Relaxed structures: LaMnSiN

One point defect at a time was put into LaMnSiN: Si vacancy; B interstitial. The perfect cell has 32 atoms. Its lattice was held, and the atoms relaxed.

A neutral Si vacancy in LaMnSiN (P4/nmm), 32-atom cell, spin-polarized, relaxed in r2SCAN:
{"group": "I4mm", "cell": {"a": 7.671, "c": 17.351}, "sites": [["La", "2a", 0, 0, 0.1731], ["La", "2a", 0, 0, 0.6734], ["La", "4b", 0, 0.5, 0.1734], ["La", "8c", 0.2431, 0.2431, 0.3272], ["Mn", "8d", 0, 0.2469, 0.9988], ["Mn", "8d", 0, 0.2502, 0.5022], ["N", "2a", 0, 0, 0.3113], ["N", "2a", 0, 0, 0.8139], ["N", "4b", 0, 0.5, 0.3151], ["N", "8c", 0.2495, 0.2495, 0.1846], ["Si", "2a", 0, 0, 0.9157], ["Si", "4b", 0, 0.5, 0.4176], ["Si", "8c", 0.2442, 0.2442, 0.0824]]}

A neutral Si vacancy in LaMnSiN (P4/nmm), 32-atom cell, spin-polarized, relaxed in PBEsol:
{"group": "I4mm", "cell": {"a": 7.541, "c": 17.123}, "sites": [["La", "2a", 0, 0, 0.1692], ["La", "2a", 0, 0, 0.6749], ["La", "4b", 0, 0.5, 0.1717], ["La", "8c", 0.2409, 0.2409, 0.3293], ["Mn", "8d", 0, 0.2134, 0.4983], ["Mn", "8d", 0, 0.2447, 0.0006], ["N", "2a", 0, 0, 0.3069], ["N", "2a", 0, 0, 0.8158], ["N", "4b", 0, 0.5, 0.3188], ["N", "8c", 0.2474, 0.2474, 0.6833], ["Si", "2a", 0, 0, 0.9177], ["Si", "4b", 0, 0.5, 0.4246], ["Si", "8c", 0.2468, 0.2468, 0.5798]]}

A neutral B interstitial in LaMnSiN (P4/nmm), 32-atom cell, spin-polarized, relaxed in r2SCAN:
{"group": "I4mm", "cell": {"a": 7.671, "c": 17.351}, "sites": [["B", "2a", 0, 0, 0.7215], ["La", "2a", 0, 0, 0.0804], ["La", "2a", 0, 0, 0.57], ["La", "4b", 0, 0.5, 0.0794], ["La", "8c", 0.2499, 0.2499, 0.4223], ["Mn", "8d", 0, 0.2497, 0.2501], ["Mn", "8d", 0, 0.2506, 0.7518], ["N", "2a", 0, 0, 0.4329], ["N", "2a", 0, 0, 0.9389], ["N", "4b", 0, 0.5, 0.4352], ["N", "8c", 0.2468, 0.2468, 0.5673], ["Si", "2a", 0, 0, 0.3304], ["Si", "2a", 0, 0, 0.8381], ["Si", "4b", 0, 0.5, 0.3325], ["Si", "8c", 0.2485, 0.2485, 0.1695]]}

A neutral B interstitial in LaMnSiN (P4/nmm), 32-atom cell, spin-polarized, relaxed in PBEsol:
{"group": "I4mm", "cell": {"a": 7.541, "c": 17.123}, "sites": [["B", "2a", 0, 0, 0.7217], ["La", "2a", 0, 0, 0.082], ["La", "2a", 0, 0, 0.5699], ["La", "4b", 0, 0.5, 0.0794], ["La", "8c", 0.2497, 0.2497, 0.4218], ["Mn", "8d", 0, 0.2552, 0.7519], ["Mn", "8d", 0, 0.2579, 0.25], ["N", "2a", 0, 0, 0.43], ["N", "2a", 0, 0, 0.9386], ["N", "4b", 0, 0.5, 0.4364], ["N", "8c", 0.2467, 0.2467, 0.5673], ["Si", "2a", 0, 0, 0.3251], ["Si", "2a", 0, 0, 0.8363], ["Si", "4b", 0, 0.5, 0.3329], ["Si", "8c", 0.2495, 0.2495, 0.1713]]}
